Relaxed surfaces of Hg4CdTe5 (P3m1)

Miller indices refer to the conventional cell with roughly a = 4.6 Å, c = 37.8 Å. A slab's termination, or an adsorbate's site, needn't be the most stable one. Unless it was free, the lattice is the bulk crystal's, which may come from another functional.

A (11-20) slab (10 Cd, 40 Hg and 50 Te atoms), relaxed in r2SCAN+rVV10:
100
Lattice="7.9781 0 0 0 37.8336 0 0 0 23.5923" pbc="T T F"
Te 7.839 2.832 7.01
Te 2.796 6.598 6.983
Te 7.844 10.399 7.008
Te 2.794 14.157 6.982
Te 7.865 17.93 6.997
Te 2.768 21.712 6.999
Te 7.871 25.497 6.999
Te 2.765 29.283 7
Te 7.861 33.066 6.998
Te 2.772 36.857 6.998
Hg 0.439 0.256 7.792
Cd 2.209 4.028 7.799
Hg 0.462 7.829 7.777
Cd 2.219 11.587 7.802
Hg 0.443 15.347 7.785
Hg 2.237 19.122 7.8
Hg 0.42 22.908 7.803
Hg 2.241 26.693 7.804
Hg 0.416 30.478 7.802
Hg 2.228 34.269 7.795
Cd 6.718 3.688 9.433
Hg 3.895 7.44 9.406
Cd 6.718 11.25 9.43
Hg 3.859 15.066 9.398
Hg 6.826 18.857 9.413
Hg 3.803 22.643 9.415
Hg 6.836 26.43 9.414
Hg 3.801 30.218 9.414
Hg 6.824 33.99 9.418
Hg 3.849 37.721 9.42
Te 4.016 2.751 9.493
Te 6.629 6.538 9.488
Te 4.021 10.307 9.494
Te 6.598 14.097 9.49
Te 4.067 17.896 9.499
Te 6.568 21.682 9.502
Te 4.071 25.466 9.503
Te 6.564 29.252 9.502
Te 4.06 33.043 9.499
Te 6.601 36.823 9.499
Te 0 2.757 11.796
Cd 2.683 3.675 11.796
Te 2.673 6.526 11.796
Hg 7.963 7.466 11.796
Te 0.003 10.322 11.796
Cd 2.691 11.231 11.796
Te 2.686 14.087 11.796
Hg 7.97 14.962 11.796
Te 7.967 17.842 11.796
Hg 2.665 18.733 11.796
Te 2.667 21.622 11.796
Hg 7.974 22.525 11.796
Te 7.971 25.412 11.796
Hg 2.666 26.311 11.796
Te 2.666 29.198 11.796
Hg 7.969 30.092 11.796
Te 7.968 32.978 11.796
Hg 2.661 33.892 11.796
Te 2.657 36.771 11.796
Hg 7.968 37.729 11.796
Te 4.016 2.751 14.099
Te 6.629 6.538 14.104
Te 4.021 10.307 14.098
Te 6.598 14.097 14.103
Te 4.067 17.896 14.093
Te 6.568 21.682 14.09
Te 4.071 25.466 14.09
Te 6.564 29.252 14.091
Te 4.06 33.043 14.093
Te 6.601 36.823 14.093
Cd 6.718 3.688 14.16
Hg 3.895 7.44 14.186
Cd 6.718 11.25 14.162
Hg 3.859 15.066 14.194
Hg 6.826 18.857 14.179
Hg 3.803 22.643 14.177
Hg 6.836 26.43 14.178
Hg 3.801 30.218 14.178
Hg 6.824 33.99 14.175
Hg 3.849 37.721 14.173
Hg 0.439 0.256 15.8
Cd 2.209 4.028 15.793
Hg 0.462 7.829 15.815
Cd 2.219 11.587 15.79
Hg 0.443 15.347 15.807
Hg 2.237 19.122 15.792
Hg 0.42 22.908 15.789
Hg 2.241 26.693 15.788
Hg 0.416 30.478 15.791
Hg 2.228 34.269 15.797
Te 7.839 2.832 16.583
Te 2.796 6.598 16.609
Te 7.844 10.399 16.584
Te 2.794 14.157 16.611
Te 7.865 17.93 16.596
Te 2.768 21.712 16.593
Te 7.871 25.497 16.593
Te 2.765 29.283 16.592
Te 7.861 33.066 16.594
Te 2.772 36.857 16.594

A (10-10) slab (6 Cd, 24 Hg and 30 Te atoms), relaxed in r2SCAN+rVV10 with the first 20 atoms held:
60
Lattice="4.6062 0 0 0 37.8336 0 0 0 23.6878" pbc="T T F"
Te 2.303 2.829 11.179
Hg 2.303 7.557 11.179
Te 2.303 10.388 11.179
Hg 2.303 15.112 11.179
Te 2.303 17.942 11.179
Hg 2.303 22.68 11.179
Te 2.303 25.513 11.179
Hg 2.303 30.255 11.179
Te 2.303 33.086 11.179
Hg 2.303 37.829 11.179
Cd 0 3.769 12.509
Te 0 6.599 12.509
Cd 0 11.325 12.509
Te 0 14.157 12.509
Hg 0 18.893 12.509
Te 0 21.726 12.509
Hg 0 26.468 12.509
Te 0 29.299 12.509
Hg 0 34.042 12.509
Te 0 36.872 12.509
Te 0 3.02 6.976
Te 0 10.59 6.972
Te 0 18.141 6.951
Te 0 25.699 6.955
Te 0 33.271 6.959
Hg 0 0.48 7.917
Hg 0 8.05 7.894
Hg 0 15.592 7.867
Hg 0 23.15 7.891
Hg 0 30.722 7.897
Cd 2.303 3.638 8.462
Te 2.303 6.578 8.515
Cd 2.303 11.201 8.466
Te 2.303 14.137 8.507
Hg 2.303 18.689 8.467
Te 2.303 21.687 8.519
Hg 2.303 26.252 8.461
Te 2.303 29.256 8.523
Hg 2.303 33.833 8.46
Te 2.303 36.833 8.527
Te 0 2.805 15.174
Hg 0 7.329 15.237
Te 0 10.36 15.169
Hg 0 14.881 15.243
Te 0 17.892 15.159
Hg 0 22.457 15.231
Te 0 25.466 15.164
Hg 0 30.034 15.228
Te 0 33.044 15.168
Hg 0 37.605 15.224
Cd 2.303 4.249 15.79
Cd 2.303 11.8 15.788
Hg 2.303 19.354 15.786
Hg 2.303 26.93 15.791
Hg 2.303 34.508 15.795
Te 2.303 6.806 16.746
Te 2.303 14.354 16.75
Te 2.303 21.903 16.731
Te 2.303 29.48 16.731
Te 2.303 37.061 16.729

A (11-21) slab (10 Cd, 40 Hg and 50 Te atoms), relaxed in r2SCAN+rVV10 with the first 36 atoms held:
100
Lattice="7.9781 0 0 3.9891 37.9036 0 0 0 25.7022" pbc="T T F"
Te 7.978 17.629 10.868
Hg 2.659 18.578 10.925
Te 2.659 21.406 11.097
Hg 7.978 22.359 11.155
Te 7.978 25.186 11.327
Hg 10.637 26.139 11.386
Te 10.637 28.965 11.558
Hg 7.978 29.92 11.616
Te 7.978 32.745 11.788
Hg 10.637 33.699 11.846
Te 10.637 36.524 12.018
Hg 7.978 37.479 12.076
Te 3.989 2.404 12.248
Cd 6.648 3.342 12.305
Te 6.648 6.167 12.477
Hg 3.989 7.123 12.535
Te 3.989 9.949 12.707
Cd 6.648 10.884 12.764
Te 6.648 13.711 12.936
Hg 3.989 14.665 12.994
Te 3.989 17.49 13.166
Hg 6.648 18.438 13.224
Te 6.648 21.266 13.396
Hg 3.989 22.219 13.454
Te 3.989 25.046 13.626
Hg 6.648 25.999 13.684
Te 6.648 28.825 13.856
Hg 3.989 29.78 13.915
Te 3.989 32.605 14.086
Hg 6.648 33.559 14.145
Te 6.648 36.384 14.317
Hg 3.989 37.339 14.375
Te 7.978 2.264 14.547
Cd 2.659 3.202 14.604
Te 2.659 6.027 14.776
Hg 7.978 6.983 14.834
Te 10.729 37.045 7.232
Te 8.105 32.483 7.285
Hg 9.615 34.619 7.431
Te 3.824 2.853 7.487
Te 6.781 6.522 7.682
Te 3.843 10.31 7.935
Te 6.77 14.082 8.143
Hg 4.344 0.246 8.176
Cd 6.212 3.901 8.375
Te 3.806 17.856 8.449
Hg 4.446 7.691 8.55
Te 6.838 21.62 8.682
Cd 6.189 11.458 8.795
Te 3.789 25.382 8.914
Hg 4.433 15.238 9.02
Te 6.81 29.187 9.151
Hg 6.148 19.021 9.257
Hg 6.617 33.569 9.297
Te 3.876 33.034 9.397
Hg 4.504 22.801 9.478
Hg 6.101 26.615 9.723
Te 6.686 36.543 9.731
Hg 4.006 37.442 9.714
Hg 4.454 30.41 9.897
Te 7.986 2.476 9.972
Cd 2.67 3.48 9.964
Hg 7.876 7.221 10.147
Te 2.628 6.33 10.196
Te 7.988 10.086 10.418
Cd 2.71 11.004 10.4
Hg 7.885 14.775 10.608
Te 2.628 13.851 10.652
Te 8.006 9.837 14.999
Cd 2.727 10.756 15.114
Te 2.608 13.604 15.225
Hg 7.842 14.532 15.378
Te 8.031 17.382 15.455
Hg 2.823 18.267 15.617
Te 2.627 21.13 15.689
Hg 10.12 33.751 15.829
Hg 7.836 21.942 15.857
Te 8.063 24.821 15.857
Te 10.323 28.667 15.979
Hg 2.774 25.786 16.05
Hg 8.477 37.604 16.087
Hg 7.63 30.068 16.186
Cd 6.165 3.468 16.299
Hg 4.481 7.241 16.551
Te 7.708 32.748 16.681
Te 10.793 36.281 16.722
Cd 6.197 10.983 16.78
Te 3.82 2.211 16.978
Hg 4.416 14.719 17.026
Te 6.826 5.983 17.213
Hg 6.215 18.475 17.255
Te 3.841 9.75 17.481
Hg 4.414 22.292 17.472
Hg 4.447 28.87 17.551
Te 6.78 13.505 17.749
Hg 6.379 25.983 17.676
Te 3.861 17.249 17.993
Te 6.742 21.019 18.235
Te 3.95 24.868 18.41
Te 6.84 28.607 18.615

A (11-22) slab (10 Cd, 40 Hg and 50 Te atoms), relaxed in r2SCAN+rVV10 with the first 36 atoms held:
100
Lattice="7.9781 0 0 0 38.1129 0 0 0 25.4705" pbc="T T F"
Te 0 9.755 10.849
Te 6.648 28.806 10.849
Cd 2.659 10.685 10.963
Hg 3.989 29.755 10.964
Te 2.659 13.496 11.305
Te 3.989 32.565 11.306
Hg 0 14.445 11.42
Hg 6.648 33.514 11.422
Te 0 17.254 11.762
Te 6.648 36.323 11.764
Hg 2.659 18.198 11.877
Hg 3.989 37.273 11.88
Te 3.989 1.973 12.222
Te 2.659 21.01 12.22
Cd 6.648 2.906 12.336
Hg 0 21.957 12.335
Te 6.648 5.715 12.678
Te 0 24.769 12.677
Hg 3.989 6.666 12.793
Hg 2.659 25.717 12.793
Te 3.989 9.477 13.136
Te 2.659 28.528 13.135
Cd 6.648 10.407 13.249
Hg 0 29.477 13.25
Te 6.648 13.218 13.591
Te 0 32.287 13.593
Hg 3.989 14.166 13.707
Hg 2.659 33.236 13.708
Te 3.989 16.976 14.049
Te 2.659 36.045 14.05
Hg 6.648 17.92 14.163
Hg 0 36.995 14.166
Te 0 1.695 14.508
Te 6.648 20.732 14.506
Cd 2.659 2.628 14.622
Hg 3.989 21.679 14.621
Te 0.175 17.275 7.23
Te 6.532 36.355 7.248
Hg 5.005 0.35 7.537
Te 3.858 2.772 7.484
Hg 1.634 19.433 7.479
Te 2.761 21.859 7.464
Te 6.807 6.432 7.945
Te 7.826 25.488 7.968
Te 3.778 10.109 8.446
Cd 6.243 3.789 8.487
Hg 0.343 22.839 8.497
Te 2.86 29.111 8.467
Hg 4.444 7.482 8.885
Te 6.791 13.849 8.925
Hg 2.233 26.469 8.937
Te 7.818 32.915 8.922
Hg 6.622 18.157 9.299
Hg 0.555 30.307 9.333
Hg 0.04 37.283 9.335
Cd 6.115 11.224 9.354
Te 3.876 17.692 9.39
Te 2.776 36.744 9.399
Hg 4.446 15.041 9.726
Hg 2.189 34.092 9.739
Te 7.934 2.135 9.941
Te 6.7 21.13 9.945
Cd 2.622 3.072 10.003
Hg 4.024 22.024 9.965
Te 2.657 5.939 10.415
Hg 7.96 6.916 10.439
Te 4.006 24.934 10.443
Hg 6.644 25.982 10.454
Te 2.648 5.465 14.986
Te 4.015 24.521 14.985
Hg 7.869 6.208 15.161
Hg 6.78 25.289 15.16
Te 0.036 9.111 15.369
Te 6.578 28.172 15.359
Cd 2.687 10.084 15.556
Hg 3.884 29.1 15.594
Te 2.344 12.956 15.72
Te 4.306 31.997 15.697
Hg 2.153 18 15.868
Hg 4.498 37.084 15.863
Hg 7.614 14.329 15.985
Hg 6.987 33.385 15.99
Cd 6.151 2.738 16.346
Hg 0.499 21.77 16.362
Te 6.914 36.037 16.645
Te 7.709 16.972 16.652
Hg 4.443 6.545 16.84
Hg 2.219 25.559 16.841
Te 3.806 1.441 16.917
Te 2.844 20.47 16.916
Hg 0.277 29.233 17.243
Cd 6.361 10.205 17.264
Hg 4.446 13.029 17.304
Hg 2.207 32.116 17.282
Te 6.752 5.19 17.496
Te 7.871 24.225 17.487
Te 3.916 9.062 17.872
Te 2.706 28.078 17.911
Te 7.792 31.801 18.332
Te 6.842 12.754 18.359

A (11-22) slab (10 Cd, 40 Hg and 50 Te atoms), relaxed in r2SCAN+rVV10 with the first 36 atoms held:
100
Lattice="7.9781 0 0 0 38.1129 0 0 0 25.4709" pbc="T T F"
Te 2.659 13.496 10.848
Te 3.989 32.565 10.849
Hg 0 14.445 10.963
Hg 6.648 33.514 10.965
Te 0 17.254 11.305
Te 6.648 36.323 11.307
Hg 2.659 18.198 11.42
Hg 3.989 37.273 11.422
Te 3.989 1.973 11.765
Te 2.659 21.01 11.762
Cd 6.648 2.906 11.878
Hg 0 21.957 11.878
Te 6.648 5.715 12.22
Te 0 24.769 12.22
Hg 3.989 6.666 12.336
Hg 2.659 25.717 12.335
Te 3.989 9.477 12.678
Te 2.659 28.528 12.678
Cd 6.648 10.407 12.791
Hg 0 29.477 12.793
Te 6.648 13.218 13.134
Te 0 32.287 13.135
Hg 3.989 14.166 13.249
Hg 2.659 33.236 13.251
Te 3.989 16.976 13.591
Te 2.659 36.045 13.593
Hg 6.648 17.92 13.706
Hg 0 36.995 13.708
Te 6.648 20.732 14.049
Te 0 1.695 14.051
Cd 2.659 2.628 14.165
Hg 3.989 21.679 14.164
Te 2.659 5.437 14.507
Te 3.989 24.491 14.506
Hg 0 6.388 14.622
Hg 6.648 25.439 14.622
Te 3.898 2.073 7.127
Te 2.512 21.01 7.236
Te 6.761 6.274 7.456
Hg 1.029 23.152 7.501
Te 7.886 25.583 7.466
Cd 5.929 3.651 7.799
Te 3.851 10.128 7.965
Te 2.816 29.239 7.976
Hg 4.469 7.482 8.39
Te 6.851 13.814 8.458
Hg 2.314 26.591 8.494
Te 7.793 32.877 8.477
Cd 6.209 11.172 8.922
Te 3.83 17.609 8.919
Hg 0.438 30.237 8.944
Te 2.854 36.707 8.894
Hg 4.546 15.005 9.325
Hg 4.021 21.92 9.311
Hg 2.114 34.111 9.332
Cd 2.787 3.116 9.372
Te 6.765 21.437 9.392
Te 0.008 2.397 9.47
Hg 6.186 18.782 9.73
Hg 0.471 37.8 9.717
Te 2.694 5.945 9.939
Hg 7.946 6.766 9.919
Te 3.941 24.887 9.947
Hg 6.617 25.776 9.96
Te 0.009 9.652 10.431
Cd 2.663 10.659 10.446
Te 6.642 28.688 10.44
Hg 4.009 29.742 10.458
Te 0.006 9.231 14.992
Te 6.623 28.282 14.987
Cd 2.734 10.031 15.14
Hg 3.854 29.038 15.16
Te 2.589 12.888 15.376
Te 4.053 31.927 15.362
Hg 7.86 13.801 15.597
Hg 6.751 32.831 15.594
Te 0.311 16.691 15.704
Te 6.331 35.743 15.683
Cd 6.143 2.755 15.854
Hg 0.504 21.759 15.869
Hg 2.998 18.074 15.987
Hg 3.664 37.139 15.995
Hg 4.485 6.507 16.361
Hg 2.161 25.525 16.364
Te 3.727 1.685 16.629
Te 2.925 20.724 16.647
Cd 6.186 10.278 16.838
Hg 0.441 29.311 16.846
Te 6.829 5.206 16.932
Te 7.792 24.231 16.917
Hg 2.376 32.986 17.246
Hg 4.275 13.932 17.27
Hg 6.19 16.817 17.288
Hg 0.45 35.868 17.269
Te 3.855 8.958 17.466
Te 2.768 27.981 17.492
Te 6.707 12.784 17.932
Te 7.927 31.833 17.92
Te 3.797 16.5 18.341
Te 2.842 35.562 18.326

A (0001) slab (2 Cd, 8 Hg and 10 Te atoms), relaxed in r2SCAN+rVV10 with the first 14 atoms held:
20
Lattice="4.6062 0 0 -2.3031 3.9891 0 0 0 49.3824" pbc="T T F"
Hg 0 2.659 11.933
Te 0 2.659 14.763
Hg 0 0 15.72
Te 0 0 18.553
Cd 0 2.659 19.493
Te 0 2.659 22.323
Hg 0 0 23.281
Te 0 0 26.113
Cd 0 2.659 27.049
Te 0 2.659 29.881
Hg 0 0 30.837
Te 0 0 33.667
Hg 0 2.659 34.618
Te 0 2.659 37.451
Te 0 2.659 7.16
Hg 0 0 8.08
Te 0 0 10.998
Hg 0 0 38.268
Te 0 0 41.271
Hg 0 2.659 41.58

A (01-19) slab (8 Cd, 32 Hg and 40 Te atoms), relaxed in r2SCAN+rVV10 with the first 32 atoms held:
80
Lattice="4.6062 0 0 -2.3031 52.1565 0 0 0 25.6882" pbc="T T F"
Te 2.303 21.253 10.671
Te 2.303 5.702 10.763
Hg 0 38.422 10.876
Hg 0 22.858 10.981
Te 2.303 32.236 11.247
Te 2.303 16.676 11.348
Hg 0 49.407 11.45
Hg 0 33.844 11.554
Te 2.303 43.221 11.821
Te 2.303 27.659 11.924
Hg 2.303 8.227 12.033
Hg 0 44.83 12.128
Te 0 2.052 12.393
Te 2.303 38.643 12.499
Hg 2.303 19.2 12.619
Cd 2.303 3.649 12.711
Te 0 13.027 12.977
Te 2.303 49.628 13.073
Hg 2.303 30.181 13.197
Cd 2.303 14.622 13.297
Te 0 23.999 13.564
Te 0 8.448 13.657
Hg 2.303 41.168 13.77
Hg 2.303 25.603 13.875
Te 0 34.981 14.141
Te 0 19.422 14.241
Hg 0 -0.003 14.344
Hg 2.303 36.59 14.448
Te 0 45.967 14.715
Te 0 30.404 14.818
Hg 0 10.973 14.926
Hg 2.303 47.575 15.021
Te 0 7.346 7.128
Te 2.303 43.726 7.132
Te 0 18.336 7.597
Te 0 2.753 7.882
Hg 2.303 23.251 8.033
Te 0 29.279 8.132
Cd 2.303 8.421 8.195
Te 0 13.875 8.245
Hg 2.303 19.442 8.486
Te 0 40.069 8.63
Hg 2.303 37.561 8.818
Te 0 24.805 8.937
Hg 2.303 45.707 8.926
Hg 0 5.23 9.028
Hg 2.303 30.416 9.164
Hg 2.303 41.912 9.212
Te 0 35.851 9.4
Te 0 51.291 9.422
Hg 0 16.194 9.663
Cd 0 0.732 9.797
Te 0 46.83 10.128
Te 2.303 10.363 10.191
Hg 0 27.372 10.212
Cd 0 12.06 10.317
Te 2.303 5.066 15.202
Te 0 41.462 15.433
Cd 0 16.905 15.491
Hg 0 21.908 15.528
Hg 0 27.874 15.612
Cd 0 6.652 15.842
Hg 2.303 2.518 16.039
Te 2.303 15.52 16.015
Te 0 52.002 16.141
Te 2.303 11.361 16.509
Hg 0 33.413 16.541
Hg 0 38.924 16.614
Hg 0 48.996 16.721
Te 2.303 26.817 16.844
Hg 0 44.014 16.752
Hg 2.303 24.201 17.139
Te 2.303 37.485 17.132
Te 2.303 21.611 17.271
Cd 2.303 8.923 17.74
Te 2.303 32.677 17.744
Te 2.303 47.363 18.027
Te 2.303 44.619 18.341
Te 0 7.495 18.46
Hg 2.303 13.677 19.338

A (11-23) slab (10 Cd, 40 Hg and 50 Te atoms), relaxed in r2SCAN+rVV10 with the first 36 atoms held:
100
Lattice="7.9781 0 0 3.9891 38.4593 0 0 0 25.5367" pbc="T T F"
Hg 3.989 29.349 10.816
Te 7.978 16.823 10.87
Hg 2.659 17.758 11.041
Te 6.648 5.25 11.098
Hg 3.989 6.192 11.27
Te 3.989 32.134 11.325
Te 2.659 20.545 11.55
Hg 6.648 33.074 11.497
Hg 7.978 21.484 11.721
Te 3.989 8.978 11.779
Cd 6.648 9.899 11.947
Te 6.648 35.858 12.005
Te 7.978 24.27 12.23
Hg 3.989 36.8 12.177
Hg 2.659 25.21 12.402
Te 6.648 12.685 12.456
Hg 3.989 13.625 12.627
Te 7.978 1.128 12.686
Cd 2.659 2.052 12.855
Te 10.637 27.995 12.91
Te 3.989 16.409 13.136
Hg 7.978 28.936 13.082
Hg 6.648 17.344 13.306
Te 2.659 4.836 13.363
Hg 7.978 5.779 13.535
Te 7.978 31.72 13.591
Te 6.648 20.132 13.815
Hg 10.637 32.661 13.762
Te 7.978 8.564 14.044
Hg 3.989 21.07 13.987
Cd 2.659 9.485 14.212
Te 10.637 35.445 14.271
Hg 7.978 36.386 14.443
Te 3.989 23.856 14.496
Te 2.659 12.271 14.721
Hg 6.648 24.796 14.667
Te 3.885 9.601 7.048
Te 7.828 25.598 7.483
Te 6.588 36.165 7.527
Te 6.682 13.707 7.689
Cd 5.98 11.001 7.896
Hg 5.018 38.227 7.934
Te 7.84 2.174 8.009
Hg 7.501 23.095 8.203
Te 10.968 28.844 8.221
Te 3.508 17.274 8.309
Hg 10.276 26.198 8.58
Te 2.845 5.848 8.709
Hg 4.226 14.494 8.659
Te 7.832 32.717 8.938
Cd 2.216 3.207 9.068
Te 6.806 20.727 9.133
Hg 8.746 30.17 9.066
Hg 5.926 17.46 9.333
Cd 2.796 10.235 9.445
Te 7.969 9.568 9.487
Hg 8.413 6.84 9.578
Te 10.751 36.466 9.676
Hg 8.013 37.074 9.674
Hg 10.2 33.805 9.871
Hg 4.455 21.905 10.02
Te 4.153 24.714 9.993
Te 2.555 13.022 10.241
Hg 7.807 13.895 10.227
Hg 6.832 25.901 10.271
Te 3.955 1.479 10.421
Cd 6.628 2.428 10.545
Te 6.75 28.651 10.573
Te 4.079 0.735 14.918
Hg 8.063 13.461 14.865
Te 6.551 27.603 15.084
Cd 6.756 1.635 15.156
Hg 2.389 17.218 15.448
Hg 3.848 28.467 15.428
Te 6.363 4.471 15.501
Te 7.777 16.139 15.528
Te 4.291 31.337 15.69
Hg 3.639 5.821 15.812
Cd 6.12 9.576 15.869
Hg 7.008 32.669 16.069
Hg 4.506 36.384 16.117
Te 2.834 19.862 16.183
Hg 8.099 20.537 16.32
Hg 10.04 24.743 16.368
Te 3.731 8.415 16.62
Hg 4.593 13.4 16.603
Te 7.73 23.447 16.846
Cd 2.382 1.614 16.895
Te 6.918 35.291 16.861
Te 6.854 11.951 17.017
Hg 8.306 28.412 17.046
Hg 0.493 4.467 17.078
Hg 10.168 31.332 17.279
Te 7.945 0.369 17.363
Te 3.537 15.671 17.636
Te 10.702 27.196 17.611
Hg 5.526 17.48 17.753
Te 2.887 4.103 18.104
Te 7.77 30.924 18.282
Te 6.881 19.569 18.575

A (01-15) slab (6 Cd, 24 Hg and 30 Te atoms), relaxed in r2SCAN+rVV10 with the first 20 atoms held:
60
Lattice="4.6062 0 0 -2.3031 42.7691 0 0 0 24.3885" pbc="T T F"
Te 2.303 4.363 10.719
Te 0 12.91 10.722
Te 2.303 21.453 10.728
Te 0 30.01 10.726
Te 2.303 38.569 10.723
Cd 0 5.814 11.457
Cd 2.303 14.358 11.462
Hg 0 22.914 11.461
Hg 2.303 31.475 11.457
Hg 0 40.035 11.454
Hg 2.303 1.856 12.04
Hg 0 10.405 12.043
Hg 2.303 18.949 12.048
Hg 0 27.504 12.047
Hg 2.303 36.065 12.043
Te 0 1.63 13.663
Te 2.303 10.178 13.666
Te 0 18.724 13.67
Te 2.303 27.28 13.668
Te 0 35.84 13.666
Te 0 2.688 6.763
Te 2.303 11.199 6.776
Te 0 19.704 6.779
Te 2.303 28.298 6.769
Te 0 36.855 6.767
Cd 2.303 3.483 8.116
Cd 0 12.007 8.131
Hg 2.303 20.54 8.149
Hg 0 29.125 8.135
Hg 2.303 37.683 8.132
Hg 0 17.785 8.746
Hg 0 0.777 8.764
Hg 2.303 9.277 8.753
Hg 2.303 26.388 8.76
Hg 0 34.945 8.756
Te 0 8.307 9.975
Te 2.303 16.839 9.992
Te 0 25.409 9.986
Te 2.303 33.972 9.984
Te 0 42.545 9.967
Cd 2.303 7.457 14.121
Cd 0 16.005 14.126
Hg 2.303 24.562 14.079
Hg 0 33.117 14.073
Hg 2.303 41.678 14.068
Te 0 5.931 14.231
Te 2.303 14.477 14.236
Te 0 23.022 14.243
Te 2.303 31.577 14.24
Te 0 40.14 14.236
Hg 0 3.129 16.247
Hg 2.303 11.694 16.241
Hg 0 20.266 16.222
Hg 2.303 28.802 16.232
Hg 0 37.364 16.225
Te 0 29.516 17.349
Te 2.303 38.095 17.334
Te 2.303 3.71 17.433
Te 2.303 20.96 17.352
Te 0 12.217 17.451
